Relaxed point defects in Lu3TaO7 (C2221)

Each is one defect in a periodic cell, named by the atoms that it adds and removes. Nearby atoms may have rearranged, and its site needn't be the most stable one. Unless it was free, the lattice is the bulk crystal's, which may come from another functional.

Th in place of one Lu atom (Lu17O42Ta6Th, charge +1), loosely relaxed in r2SCAN:
66
Lattice="3.7185 -5.1629 -7.3055 3.7185 5.1629 -7.3055 7.437 0 7.3055" pbc="T T T"
Ta 11.124 -0.007 -10.964
Lu 7.168 0.025 -10.886
Lu 5.729 2.759 -9.192
Lu 5.46 -2.376 -9.063
O 7.453 -1.333 -9.102
O 11.176 -0.767 -9.128
O 7.445 1.438 -9.096
O 5.039 1.348 -7.652
O 5.874 -3.873 -7.482
O 9.692 1.28 -7.523
Ta 3.729 0 -7.306
Lu 7.753 -0.009 -7.295
Ta 11.191 -0.008 -7.31
O 9.689 -1.288 -7.091
O 5.874 3.875 -7.131
O 5.042 -1.347 -6.954
Lu 9.162 -2.787 -5.543
O 7.456 -1.439 -5.492
O 3.708 0.758 -5.48
O 11.186 0.753 -5.49
O 7.445 1.33 -5.502
Lu 5.463 2.377 -5.545
O 3.704 -3.788 -5.401
Lu 5.734 -2.749 -5.405
Lu 9.416 2.394 -5.43
O 3.73 3.716 -5.418
O 9.834 -1.366 -4.005
O 2.343 -1.301 -3.979
O 6.098 3.804 -3.99
O 8.964 3.871 -3.862
O 5.27 -1.276 -3.831
O 12.707 -1.266 -3.835
Lu 7.178 -0.004 -3.659
Ta 11.142 -0.013 -3.659
Ta 3.712 0.012 -3.648
O 8.969 -3.896 -3.471
O 5.282 1.272 -3.485
O 9.76 1.298 -3.359
O 12.682 1.286 -3.446
O 6.069 -3.843 -3.307
O 2.429 1.38 -3.293
O 11.172 -3.718 -1.904
Lu 9.43 -2.386 -1.915
Lu 5.707 2.748 -1.903
O 11.135 3.786 -1.9
Lu 5.448 -2.385 -1.773
O 7.451 -1.358 -1.836
O 3.715 -0.758 -1.829
O 11.146 -0.755 -1.83
O 7.421 1.417 -1.824
Lu 9.139 2.709 -1.819
O 8.932 -3.883 -0.306
O 5.035 1.348 -0.348
O 9.603 1.28 -0.19
Th 0.064 0.001 0.001
Ta 3.715 -0.001 -0.003
Lu 7.724 -0.001 -0.018
O 9.601 -1.283 0.179
O 5.034 -1.352 0.334
O 8.925 3.869 0.301
Lu 9.142 -2.717 1.807
O 7.414 -1.433 1.803
O 3.708 0.752 1.826
O 7.447 1.343 1.812
Lu 9.433 2.381 1.915
Lu 7.14 -0.024 3.587

Th in place of one Lu atom (Lu17O42Ta6Th, charge -1), loosely relaxed in r2SCAN:
66
Lattice="3.7185 -5.1629 -7.3055 3.7185 5.1629 -7.3055 7.437 0 7.3055" pbc="T T T"
Lu 7.119 0.049 -10.872
Ta 11.126 -0.009 -10.842
Lu 5.72 2.765 -9.225
Lu 5.454 -2.365 -9.058
O 7.445 -1.319 -9.112
O 11.175 -0.781 -9.056
O 7.437 1.454 -9.103
O 5.043 1.359 -7.658
O 5.876 -3.859 -7.459
O 9.682 1.239 -7.482
Lu 7.783 0.022 -7.321
O 9.613 -1.323 -7.158
O 5.876 3.874 -7.125
Ta 11.201 -0.124 -7.03
O 4.987 -1.369 -6.948
Lu 9.183 -2.708 -5.501
O 7.432 -1.424 -5.546
O 3.703 0.74 -5.504
O 11.166 1.103 -5.48
O 7.437 1.344 -5.529
Lu 5.46 2.357 -5.539
O 3.718 -3.778 -5.375
Lu 5.736 -2.753 -5.38
Lu 9.403 2.448 -5.434
O 3.734 3.73 -5.377
O 6.151 3.786 -3.992
O 2.373 -1.294 -3.95
Ta 11.098 -0.116 -3.922
O 5.309 -1.272 -3.806
O 9.542 -1.331 -3.822
O 12.716 -1.303 -3.781
O 8.983 3.892 -3.836
Ta 3.762 0.033 -3.66
Lu 7.365 -0.012 -3.65
O 9.627 1.23 -3.472
O 5.322 1.275 -3.499
O 12.651 1.251 -3.467
O 8.968 -3.905 -3.422
O 6.055 -3.84 -3.291
O 2.479 1.397 -3.273
O 11.18 -3.715 -1.897
O 11.143 -0.761 -1.891
Lu 9.155 2.678 -1.872
Lu 5.717 2.759 -1.898
O 11.155 3.784 -1.935
Lu 9.406 -2.406 -1.83
O 7.429 -1.366 -1.763
O 3.718 -0.729 -1.816
O 7.413 1.413 -1.8
Lu 5.457 -2.382 -1.733
O 5.026 1.356 -0.342
O 9.014 -3.939 -0.167
O 9.595 1.26 -0.207
Ta 11.16 -0.002 -0.101
Th 0.024 0 0.005
Ta 3.708 0.023 0.033
Lu 7.703 0.013 0.005
O 9.583 -1.269 0.171
O 9.075 3.825 0.172
O 5.05 -1.33 0.315
Lu 9.158 -2.664 1.817
O 7.42 -1.336 1.822
O 7.438 1.381 1.835
O 3.727 0.743 1.869
Lu 9.405 2.434 1.892
Lu 7.133 -0.003 3.596

Th in place of one Lu atom (Lu17O42Ta6Th, atomic moments summing to 0.7 μB), loosely relaxed in r2SCAN:
66
Lattice="3.7185 -5.1629 -7.3055 3.7185 5.1629 -7.3055 7.437 0 7.3055" pbc="T T T"
Lu 7.123 0.048 -10.873
Ta 11.124 -0.005 -10.88
Lu 5.72 2.767 -9.205
Lu 5.457 -2.372 -9.064
O 7.444 -1.319 -9.11
O 11.174 -0.759 -9.067
O 7.439 1.454 -9.104
O 5.059 1.345 -7.646
O 5.87 -3.868 -7.468
O 9.689 1.252 -7.51
Lu 7.772 0.019 -7.312
O 9.647 -1.31 -7.101
Ta 11.2 -0.075 -7.139
O 5.876 3.873 -7.121
O 4.983 -1.382 -6.954
Lu 9.139 -2.772 -5.517
O 7.426 -1.433 -5.541
O 3.714 0.737 -5.493
O 11.17 1.02 -5.477
O 7.456 1.339 -5.517
Lu 5.472 2.358 -5.534
O 3.701 -3.785 -5.379
Lu 5.726 -2.753 -5.387
Lu 9.41 2.445 -5.426
O 3.744 3.72 -5.377
O 2.369 -1.298 -3.954
O 6.156 3.777 -3.987
O 9.612 -1.328 -3.901
O 5.301 -1.274 -3.811
O 12.682 -1.293 -3.842
Ta 11.1 -0.068 -3.813
O 8.984 3.891 -3.831
Lu 7.325 -0.009 -3.653
Ta 3.759 0.019 -3.65
O 5.318 1.271 -3.488
O 8.966 -3.896 -3.442
O 9.659 1.251 -3.416
O 12.645 1.261 -3.432
O 6.051 -3.846 -3.299
O 2.475 1.398 -3.285
O 11.178 -3.709 -1.904
Lu 9.41 -2.395 -1.858
O 11.146 -0.738 -1.881
Lu 5.712 2.755 -1.895
O 11.147 3.79 -1.913
O 7.439 -1.355 -1.79
O 3.718 -0.738 -1.817
O 7.415 1.425 -1.793
Lu 9.151 2.7 -1.842
Lu 5.456 -2.38 -1.748
O 5.017 1.362 -0.338
O 8.986 -3.916 -0.224
O 9.604 1.272 -0.193
Ta 11.167 0.001 -0.063
Th 0.027 -0.003 0.008
Ta 3.705 0.01 0.022
Lu 7.705 0.017 -0.001
O 9.585 -1.268 0.167
O 9.026 3.843 0.245
O 5.05 -1.332 0.323
Lu 9.154 -2.669 1.811
O 7.422 -1.352 1.82
O 7.44 1.393 1.831
O 3.715 0.742 1.858
Lu 9.451 2.375 1.903
Lu 7.14 0.001 3.601

Th in place of one Lu atom (Lu17O42Ta6Th, charge +1), loosely relaxed in HSE06:
66
Lattice="3.7185 -5.1629 -7.3055 3.7185 5.1629 -7.3055 7.437 0 7.3055" pbc="T T T"
Ta 11.124 -0.008 -10.962
Lu 7.172 0.024 -10.89
Lu 5.722 2.758 -9.191
Lu 5.467 -2.381 -9.064
O 7.453 -1.328 -9.103
O 11.177 -0.751 -9.129
O 7.442 1.443 -9.1
O 5.034 1.346 -7.645
O 5.863 -3.884 -7.476
O 9.7 1.278 -7.523
Ta 3.728 0 -7.306
Lu 7.755 -0.007 -7.296
Ta 11.198 -0.007 -7.31
O 9.697 -1.284 -7.091
O 5.859 3.888 -7.133
O 5.039 -1.345 -6.96
Lu 9.166 -2.784 -5.541
O 7.455 -1.441 -5.493
O 3.708 0.742 -5.479
O 11.189 0.736 -5.49
O 7.445 1.328 -5.505
Lu 5.464 2.378 -5.543
O 3.702 -3.801 -5.417
Lu 5.727 -2.744 -5.405
Lu 9.418 2.396 -5.429
O 3.728 3.72 -5.433
O 9.844 -1.367 -3.998
O 2.35 -1.301 -3.975
O 6.106 3.802 -3.986
O 8.963 3.876 -3.858
O 5.266 -1.271 -3.828
O 12.708 -1.264 -3.832
Lu 7.183 0 -3.66
Ta 11.145 -0.014 -3.66
Ta 3.712 0.011 -3.648
O 8.963 -3.9 -3.472
O 5.277 1.269 -3.486
O 9.77 1.296 -3.363
O 12.679 1.284 -3.449
O 6.069 -3.847 -3.317
O 2.439 1.381 -3.299
O 11.174 -3.722 -1.89
Lu 9.426 -2.391 -1.912
Lu 5.705 2.745 -1.898
O 11.134 3.802 -1.885
Lu 5.451 -2.385 -1.775
O 7.451 -1.353 -1.838
O 3.711 -0.741 -1.827
O 11.151 -0.741 -1.831
O 7.42 1.42 -1.822
Lu 9.141 2.706 -1.817
O 8.934 -3.887 -0.302
O 5.024 1.344 -0.339
O 9.61 1.274 -0.189
Th 0.055 0.001 0.001
Ta 3.711 -0.002 -0.001
Lu 7.723 -0.002 -0.017
O 9.607 -1.28 0.175
O 5.021 -1.351 0.331
O 8.924 3.871 0.295
Lu 9.143 -2.714 1.803
O 7.416 -1.435 1.805
O 3.705 0.737 1.826
O 7.446 1.338 1.813
Lu 9.427 2.384 1.908
Lu 7.142 -0.024 3.587

Th in place of one Lu atom (Lu17O42Ta6Th, atomic moments summing to 0.7 μB), loosely relaxed in HSE06:
66
Lattice="3.7185 -5.1629 -7.3055 3.7185 5.1629 -7.3055 7.437 0 7.3055" pbc="T T T"
Lu 7.136 0.046 -10.886
Ta 11.125 -0.018 -10.89
Lu 5.715 2.757 -9.212
Lu 5.462 -2.377 -9.074
O 7.448 -1.32 -9.117
O 11.172 -0.756 -9.078
O 7.436 1.45 -9.105
O 5.044 1.348 -7.646
O 5.866 -3.879 -7.475
O 9.692 1.24 -7.509
Lu 7.779 0.006 -7.313
Ta 11.208 -0.08 -7.151
O 9.656 -1.316 -7.11
O 5.861 3.882 -7.134
O 4.996 -1.372 -6.972
Lu 9.148 -2.78 -5.525
O 7.435 -1.442 -5.524
O 3.711 0.718 -5.501
O 11.175 1.003 -5.486
O 7.449 1.329 -5.522
Lu 5.47 2.363 -5.544
O 3.701 -3.791 -5.403
Lu 5.724 -2.754 -5.402
Lu 9.411 2.433 -5.436
O 3.743 3.724 -5.404
O 2.344 -1.282 -3.957
O 6.163 3.766 -3.988
O 9.679 -1.36 -3.917
O 5.28 -1.283 -3.821
O 12.693 -1.29 -3.848
Ta 11.115 -0.069 -3.822
O 8.983 3.884 -3.838
Ta 3.746 0.013 -3.658
Lu 7.28 -0.007 -3.659
O 5.309 1.257 -3.497
O 12.659 1.259 -3.452
O 8.955 -3.908 -3.449
O 9.688 1.24 -3.42
O 6.043 -3.867 -3.319
O 2.49 1.402 -3.298
O 11.181 -3.72 -1.906
Lu 9.414 -2.409 -1.867
O 11.157 -0.722 -1.888
Lu 5.709 2.744 -1.898
Lu 9.154 2.689 -1.852
O 11.145 3.797 -1.906
Lu 5.459 -2.4 -1.754
O 7.44 -1.36 -1.81
O 3.713 -0.732 -1.826
O 7.417 1.419 -1.806
O 5.02 1.341 -0.334
O 8.993 -3.928 -0.229
O 9.611 1.265 -0.201
Ta 11.167 -0.004 -0.071
Th 0.026 0 0
Ta 3.699 0.002 0.013
Lu 7.709 0.013 -0.014
O 9.594 -1.271 0.153
O 9.032 3.844 0.225
O 5.027 -1.346 0.311
Lu 9.151 -2.672 1.799
O 7.415 -1.364 1.799
O 3.712 0.719 1.849
O 7.445 1.377 1.821
Lu 9.446 2.382 1.887
Lu 7.144 -0.014 3.587

Th in place of one Lu atom (Lu17O42Ta6Th, charge -1), loosely relaxed in HSE06:
66
Lattice="3.7185 -5.1629 -7.3055 3.7185 5.1629 -7.3055 7.437 0 7.3055" pbc="T T T"
Lu 7.117 0.045 -10.878
Ta 11.13 -0.013 -10.841
Lu 5.715 2.761 -9.223
Lu 5.457 -2.372 -9.06
O 7.442 -1.315 -9.114
O 11.175 -0.767 -9.056
O 7.437 1.456 -9.109
O 5.041 1.352 -7.652
O 5.863 -3.872 -7.455
O 9.686 1.235 -7.475
Lu 7.783 0.023 -7.32
O 9.619 -1.317 -7.161
O 5.862 3.884 -7.128
O 4.98 -1.372 -6.956
Ta 11.205 -0.118 -7.03
Lu 9.188 -2.701 -5.499
O 7.436 -1.424 -5.54
O 3.703 0.723 -5.505
O 11.17 1.099 -5.479
O 7.436 1.343 -5.528
Lu 5.459 2.362 -5.537
O 3.721 -3.793 -5.39
Lu 5.735 -2.745 -5.382
Lu 9.403 2.45 -5.435
O 3.73 3.733 -5.394
O 6.158 3.787 -3.986
O 2.382 -1.296 -3.947
Ta 11.102 -0.111 -3.922
O 5.303 -1.271 -3.801
O 9.554 -1.328 -3.816
O 12.71 -1.302 -3.783
O 8.985 3.894 -3.832
Ta 3.763 0.03 -3.66
Lu 7.374 -0.007 -3.649
O 9.632 1.226 -3.476
O 12.652 1.249 -3.472
O 5.312 1.275 -3.5
O 8.963 -3.906 -3.425
O 6.063 -3.842 -3.297
O 2.482 1.393 -3.285
O 11.179 -3.724 -1.886
O 11.146 -0.75 -1.891
Lu 9.16 2.678 -1.872
Lu 5.713 2.757 -1.896
O 11.155 3.796 -1.919
Lu 9.405 -2.415 -1.822
O 7.432 -1.36 -1.764
O 3.715 -0.713 -1.815
O 7.415 1.419 -1.798
Lu 5.462 -2.386 -1.733
O 5.014 1.354 -0.333
O 9.021 -3.947 -0.162
O 9.604 1.259 -0.207
Ta 11.16 -0.006 -0.102
Th 0.016 -0.003 0.004
Ta 3.7 0.023 0.034
Lu 7.703 0.017 0.005
O 9.583 -1.264 0.168
O 9.07 3.832 0.172
O 5.038 -1.326 0.313
Lu 9.163 -2.661 1.813
O 7.422 -1.337 1.821
O 7.438 1.377 1.835
O 3.724 0.729 1.87
Lu 9.402 2.435 1.888
Lu 7.134 -0.004 3.598
